Relaxed surfaces of Ti3Pd17Mg2Au6 (R-3m)

Miller indices refer to the conventional cell with roughly a = 5.6 Å, c = 48.1 Å. A slab's termination, or an adsorbate's site, needn't be the most stable one. Unless it was free, the lattice is the bulk crystal's, which may come from another functional.

A (0001) slab (6 Au, 2 Mg, 17 Pd and 3 Ti atoms), relaxed in RPBE:
28
Lattice="5.6922 0 0 -2.8461 4.9296 0 0 0 28.4877" pbc="T T F"
Au -1.42 2.466 7.335
Au 1.42 2.466 7.335
Au 0 4.926 7.335
Pd 0 0 7.42
Mg 0 3.286 9.716
Pd 1.425 0.823 9.76
Pd 4.267 0.823 9.76
Pd 2.846 3.284 9.76
Ti 2.846 1.643 11.899
Pd 0 1.621 12.021
Pd -1.443 4.119 12.021
Pd 1.443 4.119 12.021
Ti 0 0 14.244
Pd 2.846 0 14.244
Pd -1.423 2.465 14.244
Pd 1.423 2.465 14.244
Pd 1.403 0.81 16.466
Pd 4.289 0.81 16.466
Pd 2.846 3.309 16.466
Ti 0 3.286 16.589
Pd 0 1.646 18.727
Pd -1.421 4.107 18.727
Pd 1.421 4.107 18.727
Mg 2.846 1.643 18.772
Pd 0 0 21.068
Au 2.846 0.003 21.152
Au 1.426 2.463 21.152
Au 4.266 2.463 21.152

A (0001) slab with H added as an adsorbate (18 Au, 1 H, 6 Mg, 51 Pd and 9 Ti atoms), relaxed in RPBE with the first 48 atoms held:
85
Lattice="0 9.8591 0 -8.5383 4.9296 0 0 0 28.4877" pbc="T T F"
Au -4.272 2.466 6.085
Au -1.42 2.466 6.085
Au -5.692 4.926 6.085
Au 0 4.926 6.085
Au -7.118 7.396 6.085
Au -4.266 7.396 6.085
Au -1.426 7.396 6.085
Au -2.846 9.856 6.085
Au -7.112 12.326 6.085
Pd 0 0 6.17
Pd -2.846 4.93 6.17
Pd -5.692 9.859 6.17
Pd -1.425 0.823 8.51
Mg -5.692 3.286 8.466
Pd -2.846 3.284 8.51
Mg 0 3.286 8.466
Pd -7.113 5.753 8.51
Pd -4.271 5.753 8.51
Pd -1.421 5.753 8.51
Pd -5.692 8.213 8.51
Mg -2.846 8.216 8.466
Pd 0 8.213 8.51
Pd -7.118 10.682 8.51
Pd -4.267 10.682 8.51
Ti -2.846 1.643 10.649
Ti -5.692 6.573 10.649
Ti 0 6.573 10.649
Pd 0 1.621 10.771
Pd -7.135 4.119 10.771
Pd -4.25 4.119 10.771
Pd -1.443 4.119 10.771
Pd -2.846 6.55 10.771
Pd -7.096 9.049 10.771
Pd -4.289 9.049 10.771
Pd -1.403 9.049 10.771
Pd -5.692 11.48 10.771
Ti 0 0 12.994
Pd -4.269 2.465 12.994
Pd -1.423 2.465 12.994
Pd -5.692 4.93 12.994
Ti -2.846 4.93 12.994
Pd 0 4.93 12.994
Pd -7.115 7.394 12.994
Pd -4.269 7.394 12.994
Pd -1.423 7.394 12.994
Ti -5.692 9.859 12.994
Pd -2.846 9.859 12.994
Pd -7.115 12.324 12.994
Pd -2.847 3.309 15.217
Pd -7.133 5.741 15.22
Pd -4.248 5.74 15.217
Pd -1.439 5.737 15.213
Pd -5.691 8.24 15.217
Pd -0.005 8.239 15.218
Pd -7.096 10.668 15.217
Pd -4.289 10.674 15.213
Pd -1.406 10.665 15.218
Ti -5.689 3.289 15.337
Ti -8.534 8.217 15.337
Ti -2.845 8.217 15.325
Mg -2.84 1.648 17.515
Pd -7.093 4.113 17.48
Pd -4.267 4.121 17.492
Pd -1.411 4.107 17.475
Pd -8.522 6.59 17.48
Mg -5.676 6.582 17.52
Pd -2.832 6.586 17.471
Pd -7.103 9.032 17.492
Pd -4.251 9.043 17.471
Pd -1.404 9.049 17.493
Mg -8.531 11.506 17.515
Pd -5.687 11.513 17.475
Pd -2.833 4.937 19.816
Pd -5.68 9.867 19.816
Au -4.254 2.458 19.903
Au -1.431 2.477 19.898
Au -5.642 4.921 19.945
Au -7.097 7.442 19.945
Au -4.256 7.402 19.894
Au -1.413 7.393 19.901
Au -8.536 9.875 19.903
Au -2.842 9.869 19.901
Pd -0.004 9.857 19.892
Au -7.109 12.311 19.898
H -7.215 5.694 20.733

A (0001) slab with H added as an adsorbate (18 Au, 1 H, 6 Mg, 51 Pd and 9 Ti atoms), relaxed in RPBE with the first 48 atoms held:
85
Lattice="0 9.8591 0 -8.5383 4.9296 0 0 0 28.4877" pbc="T T F"
Au -4.272 2.466 6.085
Au -1.42 2.466 6.085
Au -5.692 4.926 6.085
Au 0 4.926 6.085
Au -7.118 7.396 6.085
Au -4.266 7.396 6.085
Au -1.426 7.396 6.085
Au -2.846 9.856 6.085
Au -7.112 12.326 6.085
Pd 0 0 6.17
Pd -2.846 4.93 6.17
Pd -5.692 9.859 6.17
Pd -1.425 0.823 8.51
Mg -5.692 3.286 8.466
Pd -2.846 3.284 8.51
Mg 0 3.286 8.466
Pd -7.113 5.753 8.51
Pd -4.271 5.753 8.51
Pd -1.421 5.753 8.51
Pd -5.692 8.213 8.51
Mg -2.846 8.216 8.466
Pd 0 8.213 8.51
Pd -7.118 10.682 8.51
Pd -4.267 10.682 8.51
Ti -2.846 1.643 10.649
Ti -5.692 6.573 10.649
Ti 0 6.573 10.649
Pd 0 1.621 10.771
Pd -7.135 4.119 10.771
Pd -4.25 4.119 10.771
Pd -1.443 4.119 10.771
Pd -2.846 6.55 10.771
Pd -7.096 9.049 10.771
Pd -4.289 9.049 10.771
Pd -1.403 9.049 10.771
Pd -5.692 11.48 10.771
Ti 0 0 12.994
Pd -4.269 2.465 12.994
Pd -1.423 2.465 12.994
Pd -5.692 4.93 12.994
Ti -2.846 4.93 12.994
Pd 0 4.93 12.994
Pd -7.115 7.394 12.994
Pd -4.269 7.394 12.994
Pd -1.423 7.394 12.994
Ti -5.692 9.859 12.994
Pd -2.846 9.859 12.994
Pd -7.115 12.324 12.994
Pd -1.404 0.811 15.218
Pd -2.849 3.308 15.215
Pd -7.137 5.745 15.219
Pd -4.25 5.739 15.217
Pd -1.441 5.737 15.215
Pd -5.689 8.239 15.215
Pd -0.005 8.238 15.219
Pd -7.095 10.671 15.217
Pd -4.289 10.672 15.215
Ti -5.69 3.285 15.335
Ti -8.536 8.218 15.325
Ti -2.846 8.213 15.325
Mg -2.843 1.641 17.516
Pd -7.096 4.097 17.472
Pd -4.27 4.112 17.487
Pd -1.416 4.098 17.472
Pd -8.53 6.573 17.484
Mg -5.685 6.569 17.523
Pd -2.837 6.576 17.474
Pd -7.113 9.028 17.474
Pd -4.257 9.036 17.472
Pd -1.419 9.031 17.484
Mg -8.531 11.498 17.523
Pd -5.696 11.502 17.487
Pd -2.835 4.925 19.813
Pd -5.683 9.852 19.813
Au -4.24 2.448 19.903
Au -1.419 2.462 19.896
Pd -8.535 4.928 19.871
Au -7.098 7.398 19.901
Au -4.265 7.39 19.896
Au -1.417 7.378 19.901
Au -8.533 9.858 19.896
Au -2.842 9.857 19.896
Au -5.636 4.936 19.969
Au -7.093 12.272 19.969
H -7.257 4.19 20.741

A (0001) slab with H added as an adsorbate (18 Au, 1 H, 6 Mg, 51 Pd and 9 Ti atoms), relaxed in RPBE with the first 48 atoms held:
85
Lattice="0 9.8591 0 -8.5383 4.9296 0 0 0 28.4877" pbc="T T F"
Au -4.272 2.466 6.085
Au -1.42 2.466 6.085
Au -5.692 4.926 6.085
Au 0 4.926 6.085
Au -7.118 7.396 6.085
Au -4.266 7.396 6.085
Au -1.426 7.396 6.085
Au -2.846 9.856 6.085
Au -7.112 12.326 6.085
Pd 0 0 6.17
Pd -2.846 4.93 6.17
Pd -5.692 9.859 6.17
Pd -1.425 0.823 8.51
Mg -5.692 3.286 8.466
Pd -2.846 3.284 8.51
Mg 0 3.286 8.466
Pd -7.113 5.753 8.51
Pd -4.271 5.753 8.51
Pd -1.421 5.753 8.51
Pd -5.692 8.213 8.51
Mg -2.846 8.216 8.466
Pd 0 8.213 8.51
Pd -7.118 10.682 8.51
Pd -4.267 10.682 8.51
Ti -2.846 1.643 10.649
Ti -5.692 6.573 10.649
Ti 0 6.573 10.649
Pd 0 1.621 10.771
Pd -7.135 4.119 10.771
Pd -4.25 4.119 10.771
Pd -1.443 4.119 10.771
Pd -2.846 6.55 10.771
Pd -7.096 9.049 10.771
Pd -4.289 9.049 10.771
Pd -1.403 9.049 10.771
Pd -5.692 11.48 10.771
Ti 0 0 12.994
Pd -4.269 2.465 12.994
Pd -1.423 2.465 12.994
Pd -5.692 4.93 12.994
Ti -2.846 4.93 12.994
Pd 0 4.93 12.994
Pd -7.115 7.394 12.994
Pd -4.269 7.394 12.994
Pd -1.423 7.394 12.994
Ti -5.692 9.859 12.994
Pd -2.846 9.859 12.994
Pd -7.115 12.324 12.994
Pd -1.403 0.812 15.224
Pd -2.85 3.309 15.214
Pd -7.134 5.74 15.227
Pd -4.247 5.743 15.214
Pd -1.441 5.737 15.215
Pd -5.688 8.239 15.214
Pd -7.097 10.666 15.214
Pd -4.291 10.672 15.215
Pd -8.536 13.167 15.224
Ti -5.679 3.28 15.298
Ti -8.537 8.231 15.298
Ti -2.858 8.209 15.302
Pd -0.003 1.657 17.493
Pd -4.284 4.11 17.473
Pd -1.42 4.092 17.475
Mg -5.691 6.574 17.519
Pd -2.839 6.58 17.477
Mg -0.001 6.566 17.519
Pd -7.12 9.024 17.473
Pd -4.259 9.04 17.477
Pd -1.443 9.026 17.482
Pd -5.704 11.512 17.475
Mg -2.853 11.505 17.519
Pd -7.105 13.957 17.493
Pd -2.847 4.929 19.819
Pd -5.693 9.858 19.819
Pd -0.011 9.853 19.837
Au -4.264 2.462 19.901
Au -1.435 2.469 19.915
Au -5.686 4.937 19.909
Au 0 4.935 19.901
Au -7.106 7.396 19.909
Au -4.276 7.391 19.907
Au -1.423 7.38 19.912
Au -2.859 9.866 19.912
Au -7.117 12.312 19.915
H -0.124 9.788 21.38

A (0001) slab with OH added as an adsorbate (18 Au, 1 H, 6 Mg, 1 O, 51 Pd and 9 Ti atoms), relaxed in RPBE with the first 48 atoms held:
86
Lattice="0 9.8591 0 -8.5383 4.9296 0 0 0 28.4877" pbc="T T F"
Au -4.272 2.466 6.085
Au -1.42 2.466 6.085
Au -5.692 4.926 6.085
Au 0 4.926 6.085
Au -7.118 7.396 6.085
Au -4.266 7.396 6.085
Au -1.426 7.396 6.085
Au -2.846 9.856 6.085
Au -7.112 12.326 6.085
Pd 0 0 6.17
Pd -2.846 4.93 6.17
Pd -5.692 9.859 6.17
Pd -1.425 0.823 8.51
Mg -5.692 3.286 8.466
Pd -2.846 3.284 8.51
Mg 0 3.286 8.466
Pd -7.113 5.753 8.51
Pd -4.271 5.753 8.51
Pd -1.421 5.753 8.51
Pd -5.692 8.213 8.51
Mg -2.846 8.216 8.466
Pd 0 8.213 8.51
Pd -7.118 10.682 8.51
Pd -4.267 10.682 8.51
Ti -2.846 1.643 10.649
Ti -5.692 6.573 10.649
Ti 0 6.573 10.649
Pd 0 1.621 10.771
Pd -7.135 4.119 10.771
Pd -4.25 4.119 10.771
Pd -1.443 4.119 10.771
Pd -2.846 6.55 10.771
Pd -7.096 9.049 10.771
Pd -4.289 9.049 10.771
Pd -1.403 9.049 10.771
Pd -5.692 11.48 10.771
Ti 0 0 12.994
Pd -4.269 2.465 12.994
Pd -1.423 2.465 12.994
Pd -5.692 4.93 12.994
Ti -2.846 4.93 12.994
Pd 0 4.93 12.994
Pd -7.115 7.394 12.994
Pd -4.269 7.394 12.994
Pd -1.423 7.394 12.994
Ti -5.692 9.859 12.994
Pd -2.846 9.859 12.994
Pd -7.115 12.324 12.994
Pd -2.847 3.309 15.212
Pd -7.135 5.734 15.217
Pd -4.25 5.743 15.213
Pd -1.446 5.74 15.209
Pd -5.695 8.239 15.218
Pd -0.007 8.238 15.228
Pd -7.107 10.653 15.227
Pd -4.298 10.672 15.208
Pd -1.41 10.653 15.226
Ti -8.532 8.212 15.34
Ti -2.847 8.22 15.318
Ti -5.697 13.141 15.332
Pd -7.108 4.117 17.495
Pd -4.269 4.11 17.462
Pd -1.411 4.115 17.463
Pd -8.526 6.593 17.486
Mg -5.694 6.591 17.522
Pd -2.834 6.596 17.462
Pd -7.099 9.014 17.518
Pd -4.244 9.049 17.466
Pd -1.394 9.062 17.543
Mg -8.535 11.507 17.515
Pd -5.696 11.512 17.469
Mg -2.85 11.503 17.502
Au -1.476 2.497 19.838
Au -5.648 4.928 19.838
Pd -2.844 4.951 19.801
Pd -5.694 9.872 19.818
Au -0.014 4.957 19.9
Au -4.273 7.405 19.886
Au -1.427 7.399 19.899
Au -2.868 9.874 19.912
Au -7.121 12.324 19.89
Au -4.281 12.314 19.906
Au -7.12 7.438 19.953
Pd -0.03 9.862 19.958
O -7.783 5.956 21.712
H -8.533 6.376 22.169

A (0001) slab with OH added as an adsorbate (18 Au, 1 H, 6 Mg, 1 O, 51 Pd and 9 Ti atoms), relaxed in RPBE with the first 48 atoms held:
86
Lattice="0 9.8591 0 -8.5383 4.9296 0 0 0 28.4877" pbc="T T F"
Au -4.272 2.466 6.085
Au -1.42 2.466 6.085
Au -5.692 4.926 6.085
Au 0 4.926 6.085
Au -7.118 7.396 6.085
Au -4.266 7.396 6.085
Au -1.426 7.396 6.085
Au -2.846 9.856 6.085
Au -7.112 12.326 6.085
Pd 0 0 6.17
Pd -2.846 4.93 6.17
Pd -5.692 9.859 6.17
Pd -1.425 0.823 8.51
Mg -5.692 3.286 8.466
Pd -2.846 3.284 8.51
Mg 0 3.286 8.466
Pd -7.113 5.753 8.51
Pd -4.271 5.753 8.51
Pd -1.421 5.753 8.51
Pd -5.692 8.213 8.51
Mg -2.846 8.216 8.466
Pd 0 8.213 8.51
Pd -7.118 10.682 8.51
Pd -4.267 10.682 8.51
Ti -2.846 1.643 10.649
Ti -5.692 6.573 10.649
Ti 0 6.573 10.649
Pd 0 1.621 10.771
Pd -7.135 4.119 10.771
Pd -4.25 4.119 10.771
Pd -1.443 4.119 10.771
Pd -2.846 6.55 10.771
Pd -7.096 9.049 10.771
Pd -4.289 9.049 10.771
Pd -1.403 9.049 10.771
Pd -5.692 11.48 10.771
Ti 0 0 12.994
Pd -4.269 2.465 12.994
Pd -1.423 2.465 12.994
Pd -5.692 4.93 12.994
Ti -2.846 4.93 12.994
Pd 0 4.93 12.994
Pd -7.115 7.394 12.994
Pd -4.269 7.394 12.994
Pd -1.423 7.394 12.994
Ti -5.692 9.859 12.994
Pd -2.846 9.859 12.994
Pd -7.115 12.324 12.994
Pd -1.401 0.812 15.232
Pd -2.851 3.309 15.212
Pd -7.137 5.741 15.232
Pd -4.247 5.742 15.213
Pd -1.441 5.736 15.212
Pd -5.688 8.239 15.212
Pd 0 8.241 15.229
Pd -7.097 10.666 15.212
Pd -4.291 10.672 15.213
Ti -5.692 3.287 15.31
Ti 0 3.287 15.302
Ti -2.846 8.217 15.31
Pd 0 1.643 17.524
Pd -7.108 4.103 17.514
Pd -4.281 4.108 17.467
Pd -1.416 4.092 17.463
Mg -5.689 6.572 17.514
Pd -2.839 6.583 17.465
Mg 0 6.569 17.515
Pd -7.122 9.022 17.463
Pd -4.257 9.038 17.467
Pd -1.43 9.033 17.514
Pd -5.7 11.512 17.465
Mg -2.849 11.501 17.514
Pd -2.847 4.928 19.805
Pd -5.691 9.858 19.805
Pd 0 0.009 19.936
Au -4.268 2.466 19.901
Au -1.44 2.481 19.898
Au -5.674 4.939 19.896
Au 0 4.93 19.901
Au -7.099 7.411 19.898
Au -4.27 7.395 19.901
Au -1.427 7.37 19.887
Au -2.864 9.869 19.896
Au -7.111 12.3 19.887
O 0 9.653 21.955
H 0 0.691 22.334
